Relaxed structures: Pnma CaZrO3(010) on C2/c Y2MoO6(100)

2 cells of CaZrO3(010) on 1 of Y2MoO6(100), with [001] along [001]; the film is strained by −4.2% and −4.8% in the plane and +3.5% along its normal. The learned potential PET-MAD placed the film on the substrate, for up to three pairs of terminations. DFT then relaxed up to 6 Å on each side of the interface, with the rest of the substrate held and the rest of the film rigid, and the same atoms of each slab alone.

The interface (20 Ca, 12 Mo, 132 O, 24 Y and 20 Zr atoms), relaxed in r2SCAN+rVV10:
208
Lattice="5.3349 0 0 0 10.9804 0 0 0 57.6" pbc="T T F"
O 3.603 5.005 7.285
O 0.936 5.978 7.288
O 0.017 2.882 7.384
O 2.686 8.1 7.384
Mo 4.388 4.005 8.399
Mo 1.724 6.979 8.398
Y 1.41 1.5 8.576
Y 4.078 9.481 8.576
O 3.019 3.053 9.193
O 0.352 7.928 9.193
O 2.925 0.168 9.403
O 0.258 10.813 9.397
O 5.158 5.09 9.664
O 2.49 5.893 9.666
O 0.397 2.539 10.023
O 3.063 8.442 10.022
Y 1.598 4.097 10.931
Y 4.266 6.885 10.929
Y 4.227 1.208 10.974
Y 1.561 9.774 10.972
O 2.837 2.594 12.076
O 0.168 8.388 12.075
O 3.375 5.149 12.202
O 0.707 5.832 12.201
O 0.273 0.193 12.356
O 2.94 10.788 12.356
O 0.076 3.07 12.6
O 2.744 7.911 12.6
Mo 4.012 3.936 13.353
Mo 1.344 7.044 13.353
Y 1.73 1.275 13.576
Y 4.397 9.706 13.576
O 2.785 3.242 14.513
O 0.117 7.738 14.513
O 4.827 4.932 14.611
O 2.159 6.049 14.611
O 3.52 0.559 15.061
O 0.852 10.422 15.061
O 0.227 2.248 15.159
O 2.895 8.732 15.159
Y 1.282 4.216 16.096
Y 3.95 6.765 16.096
Mo 4.335 1.554 16.32
Mo 1.667 9.427 16.32
O 2.936 2.421 17.073
O 0.268 8.56 17.073
O 2.734 5.289 17.289
O 0.066 5.691 17.289
O 4.976 0.342 17.47
O 2.309 10.639 17.47
O 0.18 2.897 17.578
O 2.848 8.083 17.578
Y 1.448 1.484 18.708
Y 4.116 4.308 18.708
Y 1.448 6.672 18.708
Y 4.116 9.496 18.708
O 2.717 2.897 19.838
O 0.049 8.083 19.838
O 3.255 0.342 19.946
O 0.588 10.639 19.946
O 0.163 5.289 20.127
O 2.831 5.691 20.127
O 5.296 2.421 20.344
O 2.629 8.56 20.344
Mo 3.897 1.554 21.096
Mo 1.23 9.427 21.096
Y 1.615 4.216 21.32
Y 4.282 6.765 21.32
O 2.67 2.248 22.257
O 0.002 8.732 22.257
O 4.712 0.559 22.355
O 2.045 10.422 22.355
O 3.405 4.932 22.805
O 0.738 6.049 22.805
O 0.113 3.242 22.903
O 2.78 7.738 22.903
Y 1.167 1.275 23.84
Y 3.835 9.706 23.84
Mo 4.22 3.936 24.063
Mo 1.553 7.044 24.063
O 2.827 3.059 24.822
O 0.162 7.921 24.828
O 2.61 0.204 25.056
O 4.907 5.152 25.147
O 2.238 5.829 25.147
O 5.279 10.772 25.062
O 0.059 2.573 25.351
O 2.729 8.403 25.353
Y 1.383 4.003 26.424
Y 4.049 6.974 26.431
Y 3.999 1.159 26.477
Y 1.328 9.805 26.478
O 3.208 5.07 27.422
O 0.539 5.903 27.435
O 2.659 2.612 27.65
O 5.322 8.358 27.666
O 2.737 10.726 27.929
O 0.063 0.242 27.96
O 0.012 3.225 28.229
O 2.664 7.749 28.244
Mo 3.877 4.073 28.773
Mo 1.196 6.901 28.791
Y 1.565 1.298 29.139
Y 4.211 9.666 29.16
O 4.412 5.442 29.762
O 1.759 5.525 29.773
O 3.085 3.056 30.097
O 0.39 7.888 30.119
O 2.839 0.227 30.744
O 0.167 10.692 30.82
O 0.528 2.491 31.033
O 3.189 8.49 31.032
Zr 4.289 1.394 31.595
Zr 1.762 4.089 31.643
Zr 4.398 6.91 31.708
Zr 1.635 9.566 31.675
O 0.332 5.447 32.194
O 3.049 5.492 32.222
O 3.086 2.689 32.532
O 0.464 8.22 32.591
O 4.719 0.961 33.547
O 2.092 10.145 33.604
Ca 4.33 4.208 33.707
Ca 1.69 1.483 33.843
O 1.398 3.899 33.81
Ca 1.608 6.563 33.788
O 3.768 7.285 33.849
Ca 4.373 9.527 33.809
O 0.739 7.865 35.43
O 5.189 5.161 35.551
O 5.123 10.414 35.7
O 0.848 2.181 35.783
Zr 4.414 1.334 35.88
O 3.399 3.09 35.929
Zr 1.544 4.106 35.861
Zr 4.31 6.958 35.853
Zr 1.611 9.642 35.895
O 2.611 5.789 36.202
O 2.659 0.343 36.302
O 3.216 8.534 36.468
O 4.83 1.174 37.922
Ca 1.712 1.677 37.92
O 1.091 3.919 37.921
Ca 4.209 4.421 37.92
O 4.83 6.664 37.922
Ca 1.712 7.167 37.92
O 1.091 9.409 37.921
Ca 4.209 9.911 37.92
O 2.611 0.35 39.512
O 3.303 3.093 39.509
O 2.611 5.84 39.512
O 3.303 8.583 39.509
Zr 4.293 1.389 39.989
Zr 1.625 4.134 39.99
Zr 4.293 6.879 39.989
Zr 1.625 9.624 39.99
O 0.633 2.433 40.477
O 5.283 5.176 40.474
O 0.633 7.923 40.477
O 5.283 10.666 40.474
Ca 1.538 1.1 42.06
O 3.758 1.603 42.063
Ca 4.378 3.846 42.061
O 2.161 4.348 42.062
Ca 1.538 6.59 42.06
O 3.758 7.093 42.063
Ca 4.378 9.336 42.061
O 2.161 9.838 42.062
O 5.285 5.175 43.648
O 5.285 10.665 43.648
O 0.639 2.428 43.652
O 0.639 7.918 43.652
Zr 4.293 1.387 44.131
Zr 1.627 4.132 44.132
Zr 4.293 6.878 44.131
Zr 1.627 9.623 44.132
O 2.618 0.344 44.621
O 3.305 3.091 44.616
O 2.618 5.834 44.621
O 3.305 8.582 44.616
O 4.819 1.184 46.184
Ca 1.7 1.675 46.211
O 1.101 3.928 46.183
Ca 4.22 4.42 46.211
O 4.819 6.674 46.184
Ca 1.7 7.166 46.211
O 1.101 9.419 46.183
Ca 4.22 9.91 46.211
O 2.571 0.397 47.88
O 3.345 3.14 47.876
O 2.571 5.887 47.88
O 3.345 8.63 47.876
Zr 4.329 1.391 48.268
Zr 1.592 4.136 48.27
Zr 4.329 6.881 48.268
Zr 1.592 9.626 48.27
O 0.745 2.33 48.649
O 5.174 5.076 48.648
O 0.745 7.821 48.649
O 5.174 10.566 48.648
Ca 1.749 1.12 50.223
Ca 4.175 3.864 50.223
Ca 1.749 6.611 50.223
Ca 4.175 9.354 50.223
O 3.909 1.616 50.318
O 2.012 4.361 50.318
O 3.909 7.106 50.318
O 2.012 9.851 50.318

The strained slab of Pnma CaZrO3(010) alone (20 Ca, 60 O and 20 Zr atoms), relaxed in r2SCAN+rVV10:
100
Lattice="5.3349 0 0 0 10.9804 0 0 0 33.6" pbc="T T F"
O 2.51 0.378 7.271
O 3.38 3.123 7.272
O 2.51 5.868 7.271
O 3.38 8.613 7.272
Zr 4.137 1.329 7.822
Zr 1.753 4.075 7.823
Zr 4.137 6.819 7.822
Zr 1.753 9.565 7.823
O 0.514 2.524 8.231
O 0.042 5.269 8.231
O 0.514 8.014 8.231
O 0.042 10.759 8.231
Ca 1.437 1.07 9.699
Ca 4.453 3.815 9.698
Ca 1.437 6.56 9.699
Ca 4.453 9.305 9.698
O 3.677 1.56 9.791
O 2.213 4.305 9.79
O 3.677 7.05 9.791
O 2.213 9.795 9.79
O 0.609 2.414 11.342
O 5.282 5.159 11.341
O 0.609 7.904 11.342
O 5.282 10.649 11.341
Zr 4.274 1.366 11.86
Zr 1.616 4.111 11.86
Zr 4.274 6.856 11.86
Zr 1.616 9.601 11.86
O 2.618 0.303 12.374
O 3.272 3.049 12.372
O 2.618 5.793 12.374
O 3.272 8.539 12.372
O 4.814 1.16 13.917
Ca 1.696 1.663 13.915
O 1.075 3.905 13.916
Ca 4.193 4.407 13.915
O 4.814 6.651 13.917
Ca 1.696 7.153 13.915
O 1.075 9.396 13.916
Ca 4.193 9.898 13.915
O 2.596 0.337 15.507
O 3.287 3.08 15.504
O 2.596 5.827 15.507
O 3.287 8.57 15.504
Zr 4.278 1.375 15.984
Zr 1.61 4.12 15.985
Zr 4.278 6.866 15.984
Zr 1.61 9.611 15.985
O 0.618 2.419 16.472
O 5.267 5.162 16.469
O 0.618 7.909 16.472
O 5.267 10.653 16.469
Ca 1.523 1.087 18.055
O 3.742 1.589 18.058
Ca 4.363 3.832 18.055
O 2.145 4.334 18.057
Ca 1.523 6.577 18.055
O 3.742 7.08 18.058
Ca 4.363 9.322 18.055
O 2.145 9.824 18.057
O 0.623 2.414 19.647
O 5.27 5.161 19.643
O 0.623 7.904 19.647
O 5.27 10.652 19.643
Zr 4.277 1.374 20.126
Zr 1.611 4.119 20.127
Zr 4.277 6.864 20.126
Zr 1.611 9.609 20.127
O 2.602 0.331 20.616
O 3.29 3.078 20.611
O 2.602 5.821 20.616
O 3.29 8.568 20.611
O 4.803 1.17 22.179
Ca 1.684 1.662 22.206
O 1.086 3.915 22.178
Ca 4.204 4.406 22.206
O 4.803 6.66 22.179
Ca 1.684 7.152 22.206
O 1.086 9.405 22.178
Ca 4.204 9.896 22.206
O 2.555 0.384 23.875
O 3.329 3.126 23.871
O 2.555 5.874 23.875
O 3.329 8.616 23.871
Zr 4.313 1.377 24.263
Zr 1.576 4.123 24.265
Zr 4.313 6.867 24.263
Zr 1.576 9.613 24.265
O 0.729 2.317 24.644
O 5.158 5.063 24.642
O 0.729 7.807 24.644
O 5.158 10.553 24.642
Ca 1.734 1.107 26.217
Ca 4.16 3.85 26.218
Ca 1.734 6.597 26.217
Ca 4.16 9.34 26.218
O 3.894 1.603 26.313
O 1.996 4.347 26.313
O 3.894 7.093 26.313
O 1.996 9.838 26.313

The interface (20 Ca, 12 Mo, 132 O, 24 Y and 20 Zr atoms), relaxed in r2SCAN+rVV10:
208
Lattice="5.3349 0 0 0 10.9804 0 0 0 57.6" pbc="T T F"
O 3.603 5.005 7.083
O 0.936 5.978 7.085
O 0.017 2.882 7.182
O 2.686 8.1 7.182
Mo 4.388 4.005 8.196
Mo 1.724 6.979 8.196
Y 1.41 1.5 8.373
Y 4.078 9.481 8.374
O 3.019 3.053 8.991
O 0.352 7.928 8.991
O 2.925 0.168 9.2
O 0.258 10.813 9.194
O 5.158 5.09 9.462
O 2.49 5.893 9.464
O 0.397 2.539 9.82
O 3.063 8.442 9.819
Y 1.598 4.097 10.729
Y 4.266 6.885 10.727
Y 4.227 1.208 10.772
Y 1.561 9.774 10.769
O 2.837 2.594 11.873
O 0.168 8.388 11.873
O 3.375 5.149 12
O 0.707 5.832 11.999
O 0.273 0.193 12.153
O 2.94 10.788 12.154
O 0.076 3.07 12.397
O 2.744 7.911 12.397
Mo 4.012 3.936 13.15
Mo 1.344 7.044 13.15
Y 1.73 1.275 13.374
Y 4.397 9.706 13.374
O 2.785 3.242 14.311
O 0.117 7.738 14.311
O 4.827 4.932 14.409
O 2.159 6.049 14.409
O 3.52 0.559 14.858
O 0.852 10.422 14.858
O 0.227 2.248 14.957
O 2.895 8.732 14.957
Y 1.282 4.216 15.893
Y 3.95 6.765 15.893
Mo 4.335 1.554 16.117
Mo 1.667 9.427 16.117
O 2.936 2.421 16.87
O 0.268 8.56 16.87
O 2.734 5.289 17.087
O 0.066 5.691 17.087
O 4.976 0.342 17.268
O 2.309 10.639 17.268
O 0.18 2.897 17.376
O 2.848 8.083 17.376
Y 1.448 1.484 18.506
Y 4.116 4.308 18.506
Y 1.448 6.672 18.506
Y 4.116 9.496 18.506
O 2.717 2.897 19.636
O 0.049 8.083 19.636
O 3.255 0.342 19.744
O 0.588 10.639 19.744
O 0.163 5.289 19.925
O 2.831 5.691 19.925
O 5.296 2.421 20.141
O 2.629 8.56 20.141
Mo 3.897 1.554 20.894
Mo 1.23 9.427 20.894
Y 1.615 4.216 21.118
Y 4.282 6.765 21.118
O 2.67 2.248 22.055
O 0.002 8.732 22.055
O 4.712 0.559 22.153
O 2.045 10.422 22.153
O 3.405 4.932 22.602
O 0.738 6.049 22.602
O 0.113 3.242 22.701
O 2.78 7.738 22.701
Y 1.167 1.275 23.637
Y 3.835 9.706 23.637
Mo 4.22 3.936 23.861
Mo 1.553 7.044 23.861
O 2.823 3.068 24.6
O 0.149 7.908 24.587
O 2.62 0.203 24.843
O 5.284 10.783 24.847
O 4.877 5.148 24.987
O 2.21 5.831 24.992
O 0.066 2.592 25.142
O 2.725 8.392 25.14
Y 1.369 4.038 26.245
Y 4.02 6.936 26.241
Y 3.999 1.186 26.255
Y 1.323 9.8 26.253
O 2.647 2.635 27.342
O 5.298 8.348 27.305
O 0.48 5.848 27.416
O 3.164 5.128 27.46
O 0.004 0.163 27.748
O 2.649 10.849 27.721
O 5.31 3.025 27.987
O 2.584 7.946 27.998
Mo 3.878 3.941 28.634
Mo 1.148 7.022 28.632
Y 4.095 9.607 28.744
Y 1.473 1.385 28.81
O 1.918 5.936 29.743
O 2.979 2.947 29.84
O 4.703 4.981 29.785
O 0.14 7.946 29.832
O 3.943 10.2 30.772
O 1.233 1.244 31.027
Ca 3.944 6.715 31.339
Ca 1.079 4.027 31.36
Ca 0.852 9.753 31.52
Ca 3.662 1.26 31.57
O 2.952 4.838 31.924
O 2.362 8.126 32.139
O 4.905 2.712 32.793
O 0.164 5.427 32.924
O 5 8.133 32.86
O 5.221 10.791 33.293
O 2.613 0.28 33.418
Zr 3.607 9.464 33.46
Zr 0.963 1.477 33.556
Zr 3.827 4.361 33.596
Zr 1.264 7.067 33.606
O 2.267 3 34.011
O 2.754 5.892 34.384
O 2.174 8.601 34.578
O 0.584 1.314 35.593
Ca 3.602 1.7 35.577
Ca 1.228 4.511 35.632
O 4.236 9.582 35.646
O 4.344 3.917 35.686
O 0.5 6.748 35.659
Ca 1.05 10.012 35.733
Ca 3.677 7.303 35.829
O 2.738 0.428 37.253
O 2.047 3.175 37.256
O 2.738 5.918 37.253
O 2.047 8.666 37.256
Zr 1.06 1.469 37.735
Zr 3.728 4.214 37.734
Zr 1.06 6.959 37.735
Zr 3.728 9.704 37.734
O 4.718 2.511 38.219
O 0.068 5.258 38.221
O 4.718 8.001 38.219
O 0.068 10.748 38.221
Ca 3.813 1.181 39.805
O 1.596 1.682 39.806
Ca 0.973 3.925 39.805
O 3.193 4.428 39.807
Ca 3.813 6.671 39.805
O 1.596 7.173 39.806
Ca 0.973 9.415 39.805
O 3.193 9.918 39.807
O 4.721 2.51 41.392
O 0.074 5.253 41.396
O 4.721 8 41.392
O 0.074 10.743 41.396
Zr 1.062 1.467 41.876
Zr 3.728 4.213 41.875
Zr 1.062 6.957 41.876
Zr 3.728 9.703 41.875
O 2.74 0.426 42.361
O 2.053 3.169 42.366
O 2.74 5.917 42.361
O 2.053 8.66 42.366
O 0.526 1.254 43.948
Ca 3.644 1.756 43.948
O 4.265 3.999 43.949
Ca 1.147 4.502 43.947
O 0.526 6.744 43.948
Ca 3.644 7.246 43.948
O 4.265 9.489 43.949
Ca 1.147 9.992 43.947
O 2.738 0.428 45.536
O 2.047 3.175 45.539
O 2.738 5.918 45.536
O 2.047 8.666 45.539
Zr 1.062 1.469 46.011
Zr 3.727 4.214 46.009
Zr 1.062 6.959 46.011
Zr 3.727 9.704 46.009
O 4.73 2.521 46.529
O 0.057 5.266 46.53
O 4.73 8.011 46.529
O 0.057 10.756 46.53
O 1.658 1.666 48.078
O 3.131 4.412 48.078
O 1.658 7.157 48.078
O 3.131 9.902 48.078
Ca 3.892 1.172 48.16
Ca 0.896 3.916 48.159
Ca 3.892 6.662 48.16
Ca 0.896 9.406 48.159
O 4.82 2.618 49.642
O 5.305 5.363 49.64
O 4.82 8.108 49.642
O 5.305 10.854 49.64
Zr 1.199 1.429 50.046
Zr 3.592 4.174 50.045
Zr 1.199 6.919 50.046
Zr 3.592 9.664 50.045
O 2.832 0.478 50.585
O 1.958 3.224 50.585
O 2.832 5.968 50.585
O 1.958 8.714 50.585

The strained slab of Pnma CaZrO3(010) alone (20 Ca, 60 O and 20 Zr atoms), relaxed in r2SCAN+rVV10:
100
Lattice="5.3349 0 0 0 10.9804 0 0 0 33.6" pbc="T T F"
O 1.401 1.447 7.281
O 3.252 4.366 7.284
O 1.566 7.479 7.342
Ca 1.263 9.739 7.26
O 3.501 10.051 7.318
Ca 3.623 1.305 7.397
Ca 3.641 6.647 7.41
Ca 1.129 3.785 7.469
O 0.113 5.293 8.759
O 4.763 2.502 8.881
O 4.564 7.874 9.018
O 0.337 10.525 9.136
Zr 3.794 4.245 9.334
Zr 1.054 7.079 9.304
Zr 1.058 1.407 9.401
Zr 3.811 9.723 9.355
O 2.906 0.556 9.702
O 2.048 3.196 9.685
O 2.715 5.92 9.742
O 2.137 8.684 9.929
O 0.569 1.289 11.434
Ca 3.679 1.782 11.443
O 4.294 4.029 11.4
Ca 1.207 4.551 11.38
O 0.552 6.77 11.424
Ca 3.654 7.279 11.373
O 4.291 9.547 11.459
Ca 1.152 9.985 11.461
O 2.771 0.447 13.011
O 2.08 3.194 13.014
O 2.771 5.937 13.011
O 2.08 8.684 13.014
Zr 1.094 1.488 13.493
Zr 3.762 4.233 13.492
Zr 1.094 6.978 13.493
Zr 3.762 9.723 13.492
O 4.751 2.53 13.977
O 0.102 5.276 13.979
O 4.751 8.02 13.977
O 0.102 10.767 13.979
Ca 3.847 1.199 15.563
O 1.629 1.701 15.564
Ca 1.007 3.944 15.562
O 3.226 4.447 15.565
Ca 3.847 6.69 15.563
O 1.629 7.191 15.564
Ca 1.007 9.434 15.562
O 3.226 9.937 15.565
O 4.754 2.529 17.15
O 0.107 5.272 17.154
O 4.754 8.019 17.15
O 0.107 10.762 17.154
Zr 1.095 1.486 17.634
Zr 3.761 4.231 17.633
Zr 1.095 6.976 17.634
Zr 3.761 9.722 17.633
O 2.774 0.445 18.119
O 2.086 3.188 18.123
O 2.774 5.935 18.119
O 2.086 8.678 18.123
O 0.559 1.273 19.706
Ca 3.677 1.775 19.706
O 4.298 4.018 19.707
Ca 1.18 4.521 19.705
O 0.559 6.763 19.706
Ca 3.677 7.265 19.706
O 4.298 9.508 19.707
Ca 1.18 10.011 19.705
O 2.771 0.447 21.294
O 2.08 3.194 21.297
O 2.771 5.937 21.294
O 2.08 8.684 21.297
Zr 1.096 1.488 21.769
Zr 3.76 4.233 21.767
Zr 1.096 6.978 21.769
Zr 3.76 9.723 21.767
O 4.763 2.539 22.287
O 0.09 5.285 22.288
O 4.763 8.03 22.287
O 0.09 10.775 22.288
O 1.691 1.685 23.836
O 3.164 4.431 23.836
O 1.691 7.176 23.836
O 3.164 9.921 23.836
Ca 3.926 1.19 23.918
Ca 0.929 3.935 23.917
Ca 3.926 6.681 23.918
Ca 0.929 9.425 23.917
O 4.853 2.636 25.4
O 0.004 5.382 25.398
O 4.853 8.127 25.4
O 0.004 10.872 25.398
Zr 1.232 1.448 25.804
Zr 3.625 4.193 25.803
Zr 1.232 6.938 25.804
Zr 3.625 9.683 25.803
O 2.865 0.497 26.343
O 1.992 3.243 26.343
O 2.865 5.987 26.343
O 1.992 8.733 26.343
